Relaxed point defects in BiAlB2O6 (R-3)

Each is one defect in a periodic cell, named by the atoms that it adds and removes. Nearby atoms may have rearranged, and its site needn't be the most stable one. Unless it was free, the lattice is the bulk crystal's, which may come from another functional.

One O vacancy (Al8B16Bi8O47, charge +2), loosely relaxed in r2SCAN:
79
Lattice="-4.7766 -8.2732 0 -9.5531 0 0 -4.7766 -2.7577 -10.3115" pbc="T T T"
Bi -9.468 -2.799 -10.283
O -8.46 -9.516 -9.001
B -16.649 -9.681 -8.88
O -9.057 -6.851 -8.895
B -9.492 -5.541 -8.852
O -10.835 -5.27 -8.939
O -8.583 -4.504 -8.871
B -11.961 -9.599 -8.759
O -13.324 -9.368 -8.824
O -15.846 -8.56 -8.845
O -6.034 -5.286 -8.82
O -13.356 -4.416 -8.83
O -11.331 -2.663 -8.841
O -6.699 -2.616 -8.847
O -11.09 -8.514 -8.744
B -14.256 -5.402 -8.629
O -13.694 -6.678 -8.27
Al -9.433 -8.434 -7.948
Al -11.823 -4.116 -7.742
Al -7.128 -4.114 -7.701
Al -14.466 -8.413 -7.618
B -12.763 -6.751 -7.134
O -9.983 -9.743 -6.694
O -12.152 -5.661 -6.685
B -4.707 -2.764 -6.671
O -12.935 -7.956 -6.555
O -8.316 -7.828 -6.617
B -7.305 -6.87 -6.619
O -7.648 -5.543 -6.55
O -10.327 -3.902 -6.598
O -5.583 -3.826 -6.613
O -12.892 -2.975 -6.61
O -8.14 -2.934 -6.605
B -9.503 -2.806 -6.607
O -14.857 -9.834 -6.546
O -15.553 -7.284 -6.493
Bi -11.894 -9.623 -5.156
Bi -7.196 -9.574 -5.161
Bi -9.655 -5.576 -5.131
Bi -4.854 -5.543 -5.021
O -10.886 -7.947 -3.753
O -8.595 -4.027 -3.808
B -9.542 -8.25 -3.657
O -13.446 -7.198 -3.653
O -8.626 -7.225 -3.684
O -11.465 -5.365 -3.659
O -6.651 -5.441 -3.695
B -7.214 -4.174 -3.717
B -11.991 -4.095 -3.672
O -3.814 -3.924 -3.704
O -6.379 -3.088 -3.711
O -11.131 -3.021 -3.747
O -9.017 -1.306 -3.721
O -4.355 -1.291 -3.723
B -14.291 -8.291 -3.63
O -6.091 -8.073 -3.632
Al -11.925 -6.87 -2.556
Al -7.143 -6.934 -2.554
Al -9.572 -2.776 -2.628
Al -4.822 -2.73 -2.605
O -12.448 -8.354 -1.467
O -7.605 -8.392 -1.459
O -12.961 -5.679 -1.452
O -8.155 -5.75 -1.48
B -9.518 -5.539 -1.502
B -4.767 -5.513 -1.463
O -9.987 -4.236 -1.455
O -8.034 -2.452 -1.516
O -3.297 -2.461 -1.503
O -10.601 -1.687 -1.494
O -5.822 -1.588 -1.493
B -7.175 -1.36 -1.533
B -2.396 -1.418 -1.543
O -10.403 -6.587 -1.446
O -5.631 -6.574 -1.409
O -5.304 -4.22 -1.436
Bi -11.917 -4.079 -0.052
Bi -7.096 -4.088 -0.115
Bi -0.063 -0.082 -0.05

One O vacancy (Al8B16Bi8O47, charge +1, atomic moments summing to 0.7 μB), loosely relaxed in r2SCAN:
79
Lattice="-4.7766 -8.2732 0 -9.5531 0 0 -4.7766 -2.7577 -10.3115" pbc="T T T"
Bi -9.471 -2.78 -10.303
O -8.461 -9.478 -8.993
B -16.652 -9.663 -8.886
O -15.82 -8.563 -8.858
O -10.888 -5.279 -8.937
O -8.623 -4.516 -8.885
O -13.404 -4.382 -8.855
O -11.358 -2.654 -8.875
O -6.707 -2.657 -8.852
B -11.949 -9.633 -8.763
O -13.309 -9.391 -8.821
O -11.066 -8.566 -8.773
O -9.103 -6.85 -8.836
B -9.542 -5.544 -8.83
O -6.051 -5.309 -8.849
B -14.269 -5.404 -8.68
O -13.669 -6.677 -8.365
Al -9.441 -8.421 -7.894
Al -11.879 -4.088 -7.769
Al -7.148 -4.152 -7.707
Al -14.43 -8.432 -7.63
B -12.801 -6.716 -7.169
O -10.025 -9.728 -6.664
O -8.131 -7.97 -6.666
B -7.209 -6.931 -6.662
O -12.322 -5.575 -6.688
O -10.379 -3.909 -6.679
B -4.742 -2.747 -6.674
O -12.898 -7.934 -6.613
O -7.639 -5.633 -6.636
O -5.602 -3.822 -6.631
O -8.162 -3.006 -6.602
O -12.926 -2.936 -6.635
B -9.52 -2.848 -6.627
O -14.828 -9.848 -6.55
O -15.435 -7.252 -6.524
Bi -9.733 -5.746 -5.342
Bi -7.161 -9.622 -5.14
Bi -7.165 -1.369 -5.118
Bi -4.857 -5.499 -5.003
B -9.541 -8.271 -3.653
O -10.904 -8.038 -3.692
O -6.111 -8.035 -3.654
O -13.456 -7.183 -3.655
O -8.656 -7.233 -3.71
O -11.477 -5.42 -3.686
O -6.658 -5.398 -3.667
B -11.944 -4.136 -3.658
O -3.767 -3.914 -3.687
O -11.093 -3.056 -3.687
O -6.279 -3.059 -3.737
O -9.039 -1.271 -3.675
O -4.306 -1.297 -3.712
B -14.313 -8.26 -3.625
B -7.195 -4.106 -3.637
O -8.508 -3.882 -3.577
Al -11.924 -6.873 -2.57
Al -7.178 -6.897 -2.592
Al -9.541 -2.773 -2.584
Al -4.786 -2.718 -2.601
O -7.606 -8.374 -1.476
O -8.184 -5.766 -1.465
O -12.968 -5.685 -1.461
B -9.54 -5.53 -1.483
B -4.769 -5.5 -1.48
O -3.276 -2.441 -1.483
O -10.586 -1.655 -1.477
O -5.799 -1.571 -1.474
B -2.381 -1.396 -1.537
B -7.155 -1.338 -1.477
O -12.431 -8.331 -1.442
O -10.423 -6.58 -1.447
O -5.651 -6.546 -1.43
O -9.998 -4.226 -1.36
O -5.279 -4.197 -1.433
O -8.025 -2.407 -1.398
Bi -7.105 -4.122 -0.114
Bi -0.048 -0.039 -0.067
Bi -2.377 -4.094 -0.036

One Al vacancy (Al7B16Bi8O48, charge -3), loosely relaxed in r2SCAN:
79
Lattice="-4.7766 -8.2732 0 -9.5531 0 0 -4.7766 -2.7577 -10.3115" pbc="T T T"
Bi -9.552 -11.026 -10.302
O -8.486 -9.385 -8.906
O -11.037 -8.576 -8.915
O -6.161 -5.275 -8.909
O -13.436 -4.501 -8.911
O -11.456 -2.701 -8.911
O -6.738 -2.658 -8.908
B -16.68 -9.664 -8.826
B -11.952 -9.613 -8.829
O -13.281 -9.381 -8.807
O -15.813 -8.63 -8.805
O -13.896 -6.809 -8.802
B -14.356 -5.541 -8.827
O -9.015 -6.77 -8.721
B -9.552 -5.512 -8.691
O -10.909 -5.352 -8.717
O -8.733 -4.419 -8.713
Al -14.329 -8.272 -7.72
Al -9.551 -8.269 -7.745
Al -11.937 -4.141 -7.74
Al -7.169 -4.137 -7.74
O -10.084 -9.773 -6.772
O -5.596 -3.849 -6.78
O -12.971 -2.924 -6.776
B -4.774 -2.758 -6.804
O -14.766 -9.739 -6.637
O -8.07 -7.969 -6.559
O -12.839 -7.924 -6.633
O -15.38 -7.16 -6.632
O -10.61 -7.155 -6.569
B -11.975 -6.887 -6.636
B -7.157 -6.929 -6.631
O -12.424 -5.578 -6.564
O -7.604 -5.612 -6.566
O -10.441 -3.78 -6.563
O -8.168 -2.997 -6.563
B -9.526 -2.734 -6.633
Bi -9.552 -5.511 -5.169
Bi -4.817 -5.401 -5.104
Bi -2.46 -1.468 -5.105
Bi -7.061 -1.408 -5.109
O -6.361 -3.223 -4.157
O -3.582 -3.895 -4.146
O -4.378 -1.156 -4.129
O -6.144 -8.057 -3.772
O -13.454 -7.208 -3.774
O -9.063 -1.295 -3.774
B -14.332 -8.276 -3.739
B -9.562 -8.213 -3.738
O -8.713 -7.122 -3.655
O -11.365 -5.439 -3.658
B -11.883 -4.158 -3.742
B -7.213 -4.175 -3.749
O -8.581 -3.98 -3.658
O -10.918 -8.04 -3.574
O -6.688 -5.435 -3.573
O -11.058 -3.07 -3.568
Al -11.953 -6.884 -2.578
Al -7.165 -6.91 -2.578
Al -9.541 -2.751 -2.577
O -7.647 -8.388 -1.584
O -12.989 -5.723 -1.586
O -8.012 -2.432 -1.594
O -12.521 -8.338 -1.494
O -5.625 -6.678 -1.495
O -10.508 -1.532 -1.487
O -10.448 -6.566 -1.376
O -8.193 -5.764 -1.38
B -4.795 -5.569 -1.423
B -9.552 -5.514 -1.418
O -10.013 -4.211 -1.377
B -2.33 -1.37 -1.41
B -7.195 -1.336 -1.42
O -5.23 -4.356 -1.057
O -3.167 -2.344 -1.026
O -5.932 -1.574 -1.041
Bi -7.122 -4.069 -0.034
Bi -2.461 -4.124 -0.04
Bi -4.744 -0.086 -0.044

One B vacancy (Al8B15Bi8O48, charge -3), loosely relaxed in r2SCAN:
79
Lattice="-4.7766 -8.2732 0 -9.5531 0 0 -4.7766 -2.7577 -10.3115" pbc="T T T"
Bi -4.772 -2.756 -10.259
O -13.26 -9.364 -8.94
O -15.806 -8.654 -8.944
O -13.917 -6.804 -8.94
O -9.048 -6.8 -8.92
B -9.549 -5.516 -8.879
O -10.91 -5.31 -8.919
O -8.688 -4.442 -8.919
B -16.711 -9.685 -8.813
B -11.914 -9.631 -8.81
O -8.508 -9.436 -8.834
O -11.01 -8.599 -8.811
B -14.359 -5.504 -8.81
O -6.152 -5.235 -8.812
O -13.469 -4.46 -8.836
O -11.495 -2.712 -8.813
O -6.681 -2.653 -8.833
Al -14.329 -8.273 -7.713
Al -9.497 -8.242 -7.697
Al -11.94 -4.201 -7.7
Al -7.214 -4.107 -7.689
O -7.897 -7.927 -6.788
O -12.462 -5.744 -6.785
O -8.296 -2.88 -6.789
O -14.971 -9.744 -6.718
O -12.734 -8.091 -6.714
O -15.282 -6.985 -6.717
B -11.928 -6.993 -6.722
O -10.546 -7.047 -6.668
B -7.084 -6.839 -6.723
O -7.733 -5.616 -6.672
O -10.382 -3.888 -6.671
B -9.645 -2.718 -6.724
O -9.732 -9.451 -6.343
O -6.051 -3.709 -6.332
O -12.874 -3.394 -6.345
Bi -4.665 -5.031 -5.392
Bi -6.809 -1.742 -5.384
Bi -2.871 -1.508 -5.382
Bi -9.543 -5.514 -5.164
O -10.938 -8.035 -3.678
O -8.688 -7.243 -3.717
O -6.674 -5.457 -3.676
O -11.485 -5.402 -3.714
O -8.486 -3.903 -3.713
O -11.041 -3.056 -3.679
B -14.327 -8.272 -3.643
B -9.607 -8.268 -3.61
O -6.14 -8.104 -3.626
O -13.498 -7.172 -3.628
B -7.138 -4.187 -3.608
B -11.909 -4.091 -3.608
O -3.716 -3.848 -3.553
O -9.011 -1.267 -3.626
O -4.36 -1.294 -3.551
O -6.25 -3.129 -3.547
Al -12.001 -6.917 -2.645
Al -7.115 -6.937 -2.648
Al -9.538 -2.695 -2.648
Al -4.777 -2.756 -2.474
B -9.551 -5.517 -1.558
O -10.443 -6.562 -1.506
O -8.2 -5.766 -1.506
B -4.774 -5.521 -1.452
O -10.009 -4.221 -1.506
B -7.168 -1.377 -1.451
B -2.383 -1.376 -1.455
O -12.406 -8.359 -1.384
O -7.65 -8.36 -1.41
O -5.663 -6.564 -1.384
O -12.965 -5.738 -1.41
O -5.245 -4.227 -1.373
O -8.039 -2.447 -1.406
O -3.266 -2.43 -1.374
O -10.588 -1.624 -1.386
O -5.813 -1.613 -1.371
Bi -9.562 -8.221 -0.006
Bi -11.89 -4.161 -0.002
Bi -7.204 -4.166 -0.003

One B vacancy (Al8B15Bi8O48, charge -2, atomic moments summing to 0.9 μB), loosely relaxed in r2SCAN:
79
Lattice="-4.7766 -8.2732 0 -9.5531 0 0 -4.7766 -2.7577 -10.3115" pbc="T T T"
Bi -14.332 -2.782 -10.284
O -13.289 -9.367 -8.912
O -15.83 -8.651 -8.911
O -11.038 -8.571 -8.862
O -13.918 -6.81 -8.917
O -9.03 -6.794 -8.906
B -9.538 -5.51 -8.865
O -10.898 -5.317 -8.89
O -8.683 -4.433 -8.909
O -6.695 -2.631 -8.873
B -16.719 -9.695 -8.802
B -11.936 -9.613 -8.832
O -8.521 -9.452 -8.833
B -14.352 -5.508 -8.791
O -6.142 -5.221 -8.818
O -13.455 -4.47 -8.786
O -11.488 -2.715 -8.802
Al -9.501 -8.246 -7.771
Al -14.351 -8.273 -7.711
Al -11.925 -4.199 -7.683
Al -7.203 -4.078 -7.721
O -8.291 -2.879 -6.756
O -14.978 -9.766 -6.674
O -12.776 -8.104 -6.673
O -7.974 -7.914 -6.707
O -15.311 -7.031 -6.708
B -11.938 -7.029 -6.682
B -7.102 -6.848 -6.698
O -12.407 -5.751 -6.722
O -10.367 -3.911 -6.661
B -9.644 -2.744 -6.709
O -10.556 -7.171 -6.62
O -7.677 -5.581 -6.641
O -9.891 -9.523 -6.448
O -6.003 -3.589 -6.394
O -12.841 -3.344 -6.31
Bi -4.636 -4.961 -5.394
Bi -6.975 -1.659 -5.281
Bi -2.67 -1.509 -5.274
Bi -9.521 -5.55 -5.145
B -14.317 -8.256 -3.667
O -6.134 -8.108 -3.651
O -10.929 -8.044 -3.688
O -13.484 -7.171 -3.652
O -8.679 -7.247 -3.698
O -6.687 -5.464 -3.682
O -11.449 -5.397 -3.703
O -8.498 -3.901 -3.75
O -11.051 -3.041 -3.713
O -9.016 -1.271 -3.688
B -9.591 -8.28 -3.617
B -7.146 -4.196 -3.617
B -11.905 -4.104 -3.62
O -3.713 -3.87 -3.566
O -6.263 -3.136 -3.57
O -4.347 -1.306 -3.591
Al -11.992 -6.906 -2.639
Al -7.109 -6.937 -2.633
Al -9.533 -2.693 -2.645
Al -4.783 -2.764 -2.489
B -9.542 -5.511 -1.559
O -10.435 -6.555 -1.502
O -8.191 -5.759 -1.495
B -4.771 -5.528 -1.454
O -10.006 -4.213 -1.528
B -7.167 -1.363 -1.471
B -2.389 -1.38 -1.469
O -7.656 -8.366 -1.422
O -12.401 -8.345 -1.404
O -5.646 -6.586 -1.393
O -12.959 -5.732 -1.411
O -5.254 -4.238 -1.382
O -8.047 -2.425 -1.439
O -3.266 -2.44 -1.391
O -10.591 -1.624 -1.423
O -5.813 -1.612 -1.39
Bi -9.561 -8.22 -0.022
Bi -11.873 -4.153 -0.027
Bi -7.204 -4.142 -0.023

One Bi vacancy (Al8B16Bi7O48, charge -3), loosely relaxed in r2SCAN:
79
Lattice="-4.7766 -8.2732 0 -9.5531 0 0 -4.7766 -2.7577 -10.3115" pbc="T T T"
Bi -11.937 -6.897 -10.309
Bi -7.17 -6.894 -10.305
Bi -9.553 -2.768 -10.306
O -13.288 -9.392 -8.918
O -15.816 -8.618 -8.922
O -13.88 -6.812 -8.922
B -16.746 -9.672 -8.815
B -11.909 -9.671 -8.814
O -11.074 -8.561 -8.825
O -9.044 -6.792 -8.813
B -14.335 -5.48 -8.814
B -9.553 -5.517 -8.778
O -10.911 -5.321 -8.814
O -6.16 -5.312 -8.825
O -8.705 -4.438 -8.813
O -11.425 -2.678 -8.823
O -8.488 -9.398 -8.725
O -13.452 -4.494 -8.728
O -6.722 -2.657 -8.726
Al -14.329 -8.272 -7.812
Al -9.539 -8.313 -7.761
Al -11.982 -4.131 -7.763
Al -7.14 -4.108 -7.76
O -15.35 -7.117 -6.65
B -11.931 -6.911 -6.65
B -7.156 -6.878 -6.651
B -9.576 -2.759 -6.651
B -4.776 -2.758 -6.652
O -14.826 -9.735 -6.649
O -10.01 -9.735 -6.562
O -12.815 -7.971 -6.65
O -8.037 -7.925 -6.553
O -10.576 -7.144 -6.608
O -12.396 -5.623 -6.555
O -7.634 -5.588 -6.607
O -10.453 -3.818 -6.605
O -5.671 -3.802 -6.562
O -12.978 -3.014 -6.561
O -8.23 -3.004 -6.555
Bi -7.169 -9.649 -5.161
Bi -14.331 -5.522 -5.164
Bi -9.553 -5.521 -5.167
Bi -7.166 -1.38 -5.163
O -10.877 -8.03 -3.76
O -6.129 -8.024 -3.756
O -13.435 -7.233 -3.753
O -6.714 -5.409 -3.759
O -11.067 -3.109 -3.762
O -9.098 -1.3 -3.754
B -14.331 -8.276 -3.665
B -9.53 -8.274 -3.665
O -8.654 -7.214 -3.708
O -11.472 -5.445 -3.707
B -11.949 -4.155 -3.663
B -7.177 -4.121 -3.664
O -8.533 -3.89 -3.707
O -3.755 -3.917 -3.664
O -6.291 -3.063 -3.664
O -4.28 -1.298 -3.667
Al -11.968 -6.927 -2.555
Al -7.121 -6.907 -2.554
Al -9.566 -2.718 -2.552
Al -4.777 -2.757 -2.502
O -12.385 -8.376 -1.588
O -5.655 -6.541 -1.589
O -10.622 -1.636 -1.588
O -7.683 -8.354 -1.49
O -10.401 -6.596 -1.502
O -12.95 -5.722 -1.492
O -8.194 -5.717 -1.502
B -4.775 -5.552 -1.5
B -9.552 -5.517 -1.537
O -10.062 -4.242 -1.503
O -8.032 -2.474 -1.488
B -7.198 -1.362 -1.499
B -2.364 -1.361 -1.498
O -5.226 -4.219 -1.396
O -3.289 -2.419 -1.393
O -5.82 -1.642 -1.396

One Bi vacancy (Al8B16Bi7O48, charge -2, atomic moments summing to 0.9 μB), loosely relaxed in r2SCAN:
79
Lattice="-4.7766 -8.2732 0 -9.5531 0 0 -4.7766 -2.7577 -10.3115" pbc="T T T"
O -13.291 -9.395 -8.935
O -15.82 -8.61 -8.923
O -13.877 -6.818 -8.918
B -16.741 -9.668 -8.828
B -11.911 -9.675 -8.827
O -11.075 -8.57 -8.834
O -9.04 -6.794 -8.822
B -14.331 -5.488 -8.822
B -9.556 -5.518 -8.79
O -10.912 -5.317 -8.82
O -6.155 -5.31 -8.841
O -8.705 -4.438 -8.834
O -11.428 -2.677 -8.847
O -8.485 -9.396 -8.74
O -13.453 -4.494 -8.734
O -6.729 -2.663 -8.743
Al -14.332 -8.27 -7.797
Al -11.981 -4.139 -7.752
Al -7.142 -4.108 -7.754
Al -9.542 -8.313 -7.749
O -14.83 -9.738 -6.656
O -12.813 -7.977 -6.653
O -15.351 -7.112 -6.65
B -11.932 -6.915 -6.653
B -7.157 -6.875 -6.654
B -9.577 -2.761 -6.654
B -4.778 -2.761 -6.657
O -10.015 -9.738 -6.57
O -8.036 -7.926 -6.561
O -10.576 -7.145 -6.613
O -12.398 -5.627 -6.555
O -7.641 -5.586 -6.619
O -10.452 -3.821 -6.616
O -5.666 -3.81 -6.57
O -12.976 -3.007 -6.573
O -8.229 -3 -6.561
Bi -9.551 -5.516 -5.152
Bi -4.78 -5.519 -5.153
Bi -11.938 -1.379 -5.153
Bi -7.171 -1.382 -5.154
O -10.879 -8.035 -3.755
O -6.708 -5.407 -3.759
O -11.072 -3.106 -3.754
B -14.328 -8.274 -3.658
B -9.531 -8.273 -3.661
O -6.129 -8.027 -3.741
O -13.44 -7.225 -3.744
O -8.656 -7.213 -3.701
O -11.467 -5.448 -3.696
B -11.948 -4.158 -3.66
B -7.175 -4.119 -3.663
O -8.531 -3.889 -3.702
O -3.754 -3.921 -3.664
O -6.294 -3.057 -3.662
O -9.091 -1.297 -3.743
O -4.279 -1.297 -3.661
Al -11.964 -6.926 -2.56
Al -7.127 -6.895 -2.565
Al -9.564 -2.723 -2.566
Al -4.776 -2.764 -2.519
O -12.377 -8.373 -1.571
O -5.654 -6.539 -1.582
O -10.622 -1.638 -1.576
O -7.679 -8.357 -1.468
O -10.403 -6.595 -1.482
O -12.952 -5.723 -1.475
O -8.193 -5.717 -1.495
B -9.55 -5.516 -1.525
B -4.776 -5.546 -1.495
O -10.066 -4.241 -1.494
O -8.032 -2.466 -1.481
B -7.196 -1.361 -1.488
B -2.367 -1.366 -1.488
O -5.229 -4.216 -1.397
O -3.287 -2.424 -1.392
O -5.815 -1.64 -1.378
Bi -9.554 -8.27 -0.006
Bi -11.937 -4.14 -0.005
Bi -7.169 -4.14 -0.005

One interstitial O atom (Al8B16Bi8O49, charge -2), loosely relaxed in r2SCAN:
81
Lattice="-4.7766 -8.2732 0 -9.5531 0 0 -4.7766 -2.7577 -10.3115" pbc="T T T"
Bi -16.663 -6.873 -10.259
Bi -11.978 -6.881 -10.292
Bi -9.438 -2.841 -10.307
O -8.495 -9.44 -8.997
O -11.064 -8.591 -8.969
O -13.296 -9.398 -8.875
O -9.039 -6.807 -8.895
O -10.901 -5.311 -8.853
O -6.756 -2.689 -8.857
B -16.701 -9.685 -8.847
B -11.949 -9.649 -8.841
O -15.826 -8.624 -8.794
O -13.879 -6.809 -8.83
B -14.333 -5.511 -8.766
B -9.542 -5.528 -8.769
O -6.141 -5.271 -8.812
O -13.458 -4.464 -8.828
O -11.431 -2.697 -8.848
O -8.719 -4.45 -8.65
Al -9.498 -8.315 -7.833
Al -14.329 -8.304 -7.703
Al -11.932 -4.109 -7.741
Al -7.178 -4.136 -7.666
O -10.114 -9.839 -6.98
B -4.787 -2.793 -6.777
O -8 -7.988 -6.721
O -10.527 -7.137 -6.658
B -11.882 -6.897 -6.677
O -14.754 -9.728 -6.623
O -12.761 -7.951 -6.638
O -15.334 -7.12 -6.581
B -7.149 -6.931 -6.649
O -12.359 -5.602 -6.611
O -5.659 -3.851 -6.597
O -10.423 -3.792 -6.616
O -12.994 -3.003 -6.618
B -9.527 -2.725 -6.631
O -7.623 -5.632 -6.547
O -8.182 -3.026 -6.528
Bi -11.719 -9.625 -5.172
Bi -9.51 -5.371 -5.167
Bi -14.275 -5.536 -5.126
Bi -2.499 -1.378 -5.007
O -9.473 -9.184 -4.744
B -9.653 -8.123 -3.915
O -10.93 -3.233 -3.837
B -14.314 -8.275 -3.662
O -6.118 -8.014 -3.69
O -13.461 -7.189 -3.667
O -8.684 -7.176 -3.664
O -11.424 -5.507 -3.673
O -6.593 -5.409 -3.66
B -11.87 -4.216 -3.653
O -8.392 -3.869 -3.694
O -6.143 -3.054 -3.652
O -9.043 -1.275 -3.7
O -10.978 -7.993 -3.583
B -7.038 -4.105 -3.625
O -3.674 -3.978 -3.596
O -3.305 -1.589 -2.936
Al -7.163 -6.905 -2.558
Al -9.537 -2.757 -2.627
Al -11.938 -6.884 -2.497
Al -4.643 -2.794 -2.398
B -2.578 -1.431 -1.697
O -10.694 -1.724 -1.588
O -5.604 -6.596 -1.461
O -12.949 -5.703 -1.452
O -8.156 -5.734 -1.456
B -9.524 -5.533 -1.491
B -4.749 -5.523 -1.464
O -9.991 -4.244 -1.519
O -8.054 -2.408 -1.463
O -5.818 -1.573 -1.512
B -7.179 -1.344 -1.508
O -12.462 -8.341 -1.42
O -10.394 -6.588 -1.37
O -5.28 -4.253 -1.4
O -7.517 -8.284 -1.286
O -3.405 -2.389 -0.887
Bi -0.202 -0.129 -0.12

One interstitial O atom (Al8B16Bi8O49, charge -1, atomic moments summing to 0.9 μB), loosely relaxed in r2SCAN:
81
Lattice="-4.7766 -8.2732 0 -9.5531 0 0 -4.7766 -2.7577 -10.3115" pbc="T T T"
Bi -11.977 -6.874 -10.278
Bi -9.494 -2.771 -10.305
Bi -16.643 -6.94 -10.233
O -8.505 -9.434 -8.969
O -13.286 -9.411 -8.866
O -11.064 -8.569 -8.941
O -9.025 -6.801 -8.876
O -6.706 -2.67 -8.861
B -16.715 -9.693 -8.825
B -11.93 -9.643 -8.84
O -15.821 -8.644 -8.788
O -13.881 -6.827 -8.821
B -14.329 -5.525 -8.766
B -9.526 -5.518 -8.792
O -10.886 -5.309 -8.849
O -6.13 -5.275 -8.834
O -13.439 -4.489 -8.825
O -11.455 -2.704 -8.838
O -8.686 -4.439 -8.745
Al -9.513 -8.295 -7.811
Al -14.315 -8.302 -7.693
Al -11.925 -4.135 -7.734
Al -7.162 -4.132 -7.702
O -10.096 -9.81 -6.906
B -4.782 -2.782 -6.754
O -7.998 -7.991 -6.691
B -11.883 -6.906 -6.655
O -14.763 -9.74 -6.621
O -12.764 -7.964 -6.61
O -15.335 -7.125 -6.577
O -10.527 -7.143 -6.627
B -7.148 -6.921 -6.649
O -12.363 -5.613 -6.603
O -7.631 -5.627 -6.579
O -10.408 -3.803 -6.628
O -5.651 -3.844 -6.61
O -12.981 -2.993 -6.613
O -8.169 -3.008 -6.563
B -9.518 -2.74 -6.65
Bi -11.756 -9.634 -5.163
Bi -9.527 -5.387 -5.17
Bi -14.289 -5.537 -5.13
Bi -2.43 -1.392 -5.125
O -9.392 -9.253 -4.62
B -9.644 -8.119 -3.899
O -10.954 -3.212 -3.83
B -14.337 -8.265 -3.664
O -6.145 -8.029 -3.688
O -13.482 -7.182 -3.662
O -8.699 -7.158 -3.651
O -11.438 -5.491 -3.678
O -6.617 -5.423 -3.662
B -11.889 -4.202 -3.652
O -8.418 -3.874 -3.705
O -6.171 -3.076 -3.652
O -9.05 -1.265 -3.733
O -10.978 -7.978 -3.627
B -7.069 -4.123 -3.627
O -3.698 -3.983 -3.596
O -3.315 -1.658 -2.921
Al -9.542 -2.739 -2.636
Al -11.951 -6.876 -2.52
Al -7.171 -6.895 -2.549
Al -4.716 -2.841 -2.427
B -2.536 -1.38 -1.673
O -10.671 -1.642 -1.612
O -8.169 -5.711 -1.452
B -9.531 -5.499 -1.498
O -10.005 -4.209 -1.505
O -8.053 -2.394 -1.477
O -5.798 -1.584 -1.52
B -7.159 -1.348 -1.521
O -12.425 -8.338 -1.427
O -5.618 -6.614 -1.441
O -10.414 -6.548 -1.383
O -12.962 -5.715 -1.438
B -4.765 -5.54 -1.449
O -5.292 -4.267 -1.388
O -7.59 -8.283 -1.299
O -3.338 -2.456 -1
Bi -0.126 -0.104 -0.083

One interstitial Al atom (Al9B16Bi8O48, charge +3), loosely relaxed in r2SCAN:
81
Lattice="-4.7766 -8.2732 0 -9.5531 0 0 -4.7766 -2.7577 -10.3115" pbc="T T T"
Bi -14.329 -10.999 -10.3
Bi -16.662 -6.931 -10.302
Bi -12.037 -6.908 -10.291
O -11.075 -8.566 -8.954
O -13.282 -9.406 -8.855
O -8.545 -9.448 -8.881
O -15.85 -8.63 -8.879
O -9.047 -6.785 -8.908
B -9.568 -5.513 -8.853
O -10.933 -5.318 -8.875
O -8.718 -4.431 -8.871
B -16.746 -9.682 -8.808
B -11.923 -9.645 -8.839
O -13.879 -6.765 -8.783
O -11.475 -2.687 -8.766
O -6.674 -2.667 -8.832
B -14.353 -5.469 -8.699
O -6.151 -5.262 -8.747
O -13.504 -4.386 -8.676
Al -14.346 -8.292 -7.813
Al -9.589 -8.21 -7.841
Al -7.238 -4.14 -7.758
Al -11.901 -4.183 -7.749
O -10.188 -9.647 -6.821
B -4.856 -2.598 -6.849
O -8.127 -7.968 -6.662
O -10.613 -7.069 -6.673
B -7.257 -6.919 -6.702
B -11.945 -6.813 -6.654
B -9.551 -2.81 -6.678
O -14.733 -9.754 -6.635
O -15.456 -7.274 -6.602
O -7.639 -5.613 -6.616
O -12.447 -5.543 -6.564
O -10.459 -3.829 -6.589
O -8.205 -3.026 -6.626
O -12.892 -7.854 -6.539
O -5.655 -3.661 -6.373
O -13.095 -2.811 -6.367
Bi -12.151 -9.541 -5.252
Bi -16.485 -9.464 -5.228
Bi -14.367 -5.96 -5.18
Bi -9.532 -5.543 -5.159
Al -4.719 -2.992 -4.812
O -4.351 -1.449 -3.934
B -9.565 -8.365 -3.771
O -8.628 -7.371 -3.756
O -10.902 -8.109 -3.74
O -6.057 -7.988 -3.671
O -13.37 -7.285 -3.68
O -11.445 -5.451 -3.695
O -6.672 -5.488 -3.71
B -11.899 -4.165 -3.684
B -7.128 -4.203 -3.672
O -3.759 -3.972 -3.715
O -8.453 -3.897 -3.714
O -6.158 -3.156 -3.707
O -11.073 -3.088 -3.734
O -9.095 -1.329 -3.712
B -14.285 -8.31 -3.565
Al -11.886 -6.904 -2.551
Al -7.172 -6.937 -2.551
Al -9.545 -2.801 -2.576
Al -4.819 -2.829 -2.247
O -7.677 -8.415 -1.477
O -12.414 -8.348 -1.455
O -5.616 -6.653 -1.455
O -10.402 -6.599 -1.49
O -8.175 -5.788 -1.49
O -12.953 -5.727 -1.452
B -9.526 -5.544 -1.536
O -9.993 -4.252 -1.477
O -8.032 -2.427 -1.489
O -10.59 -1.638 -1.492
B -7.174 -1.365 -1.5
B -2.388 -1.416 -1.509
B -4.766 -5.575 -1.448
O -5.306 -4.301 -1.358
O -3.255 -2.492 -1.447
O -5.806 -1.586 -1.428
Bi -9.56 -0.036 -0.024
